Relaxed structures: P42/mnm MoO2(001) on P2/c ScTaO4(010)

1 cell of MoO2(001) on 1 of ScTaO4(010), with [010] along [100]; the film is strained by +4.2% and −2.5% in the plane and −0.3% along its normal. The learned potential PET-MAD placed the film on the substrate, for up to three pairs of terminations. DFT then relaxed up to 6 Å on each side of the interface, with the rest of the substrate held and the rest of the film rigid, and the same atoms of each slab alone.

The interface (9 Mo, 50 O, 8 Sc and 8 Ta atoms), relaxed in r2SCAN+rVV10:
75
Lattice="4.8034 0 0 0.1299 5.1068 0 0 0 48" pbc="T T F"
O 3.561 0.28 7.22
O 1.292 2.287 7.219
Sc 4.893 3.837 7.829
Ta 2.425 1.281 8.306
O 3.543 2.829 8.839
O 1.44 4.843 8.844
O 3.469 0.292 9.993
O 1.389 2.269 9.99
Ta 2.499 3.831 10.451
Sc 0.033 1.276 11.21
O 3.742 3.024 11.607
O 1.253 4.637 11.608
O 3.681 0.482 12.885
O 1.187 2.072 12.885
Sc 0.097 3.83 13.24
Ta 2.434 1.277 14.065
O 3.522 2.881 14.473
O 1.476 4.779 14.473
O 3.458 0.328 15.67
O 1.411 2.226 15.67
Ta 2.499 3.83 16.079
Sc 0.032 1.277 16.904
O 3.746 3.035 17.259
O 1.252 4.625 17.259
O 3.681 0.482 18.56
O 1.187 2.072 18.56
Sc 0.097 3.83 18.916
Ta 2.434 1.277 19.74
O 3.522 2.881 20.149
O 1.476 4.779 20.149
O 3.458 0.328 21.346
O 1.411 2.226 21.346
Ta 2.499 3.83 21.754
Sc 0.032 1.277 22.579
O 3.746 3.035 22.934
O 1.252 4.625 22.934
O 3.681 0.483 24.233
O 1.186 2.071 24.233
Sc 0.097 3.83 24.579
Ta 2.434 1.278 25.414
O 3.517 2.89 25.803
O 1.478 4.773 25.803
O 3.461 0.334 27.019
O 1.403 2.224 27.019
Ta 2.495 3.832 27.385
Sc 4.833 1.28 28.329
O 3.732 3.021 28.579
O 1.26 4.645 28.579
O 3.707 0.353 29.934
O 1.154 2.206 29.934
Mo 4.897 3.834 30.129
Mo 2.431 1.281 31.342
O 3.655 2.835 31.293
O 1.336 4.831 31.294
O 3.561 0.252 32.609
O 1.299 2.309 32.609
Mo 4.897 3.834 32.595
Mo 2.43 1.281 33.86
O 3.769 2.786 33.962
O 1.221 4.882 33.963
O 3.478 0.197 35.33
O 1.382 2.365 35.328
Mo 4.897 3.834 35.33
O 3.785 2.764 36.732
O 1.205 4.899 36.732
Mo 2.432 1.281 36.898
O 3.516 0.21 38.124
O 1.343 2.348 38.124
Mo 4.899 3.832 38.105
Mo 2.433 1.28 39.445
O 3.744 2.762 39.417
O 1.245 4.907 39.416
Mo 4.897 3.834 40.524
O 3.546 0.118 40.788
O 1.317 2.452 40.788

The slab of P2/c ScTaO4(010) alone (32 O, 8 Sc and 8 Ta atoms), relaxed in r2SCAN+rVV10:
48
Lattice="4.8034 0 0 0.1299 5.1068 0 0 0 34.56" pbc="T T F"
O 3.561 0.28 6.591
O 1.292 2.287 6.59
Sc 4.893 3.837 7.2
Ta 2.425 1.281 7.678
O 3.543 2.829 8.21
O 1.44 4.843 8.215
O 3.469 0.292 9.364
O 1.389 2.269 9.362
Ta 2.499 3.831 9.822
Sc 0.033 1.276 10.581
O 3.742 3.024 10.978
O 1.253 4.637 10.979
O 3.681 0.482 12.256
O 1.187 2.072 12.256
Sc 0.097 3.83 12.611
Ta 2.434 1.277 13.436
O 3.522 2.881 13.845
O 1.476 4.779 13.845
O 3.458 0.328 15.042
O 1.411 2.226 15.042
Ta 2.499 3.83 15.45
Sc 0.032 1.277 16.275
O 3.746 3.035 16.63
O 1.252 4.625 16.63
O 3.681 0.482 17.931
O 1.187 2.072 17.931
Sc 0.097 3.83 18.287
Ta 2.434 1.277 19.111
O 3.522 2.881 19.52
O 1.476 4.779 19.52
O 3.458 0.328 20.717
O 1.411 2.226 20.717
Ta 2.499 3.83 21.126
Sc 0.032 1.277 21.95
O 3.746 3.035 22.306
O 1.252 4.625 22.306
O 3.68 0.473 23.588
O 1.189 2.081 23.588
Sc 0.098 3.83 23.978
Ta 2.434 1.278 24.747
O 3.535 2.849 25.195
O 1.463 4.814 25.195
O 3.487 0.279 26.357
O 1.38 2.276 26.357
Ta 2.498 3.831 26.881
Sc 4.835 1.277 27.386
O 3.634 2.836 27.971
O 1.363 4.825 27.971

The strained slab of P42/mnm MoO2(001) alone (9 Mo and 18 O atoms), relaxed in r2SCAN+rVV10:
27
Lattice="4.8034 0 0 0.1299 5.1068 0 0 0 24" pbc="T T F"
O 3.529 0.1 6.602
O 1.324 2.467 6.602
Mo 4.893 3.837 6.828
Mo 2.427 1.284 7.966
O 3.765 2.749 7.951
O 1.218 4.925 7.951
O 3.5 0.202 9.256
O 1.354 2.365 9.256
Mo 4.894 3.837 9.351
Mo 2.427 1.284 10.518
O 3.77 2.75 10.621
O 1.213 4.924 10.622
O 3.475 0.2 11.966
O 1.378 2.368 11.964
Mo 4.894 3.837 11.966
O 3.782 2.767 13.368
O 1.201 4.902 13.368
Mo 2.429 1.284 13.534
Mo 4.895 3.835 14.741
O 3.513 0.213 14.76
O 1.34 2.351 14.76
Mo 2.43 1.283 16.081
O 3.74 2.765 16.053
O 1.242 4.91 16.052
Mo 4.894 3.837 17.16
O 3.543 0.121 17.424
O 1.314 2.455 17.424
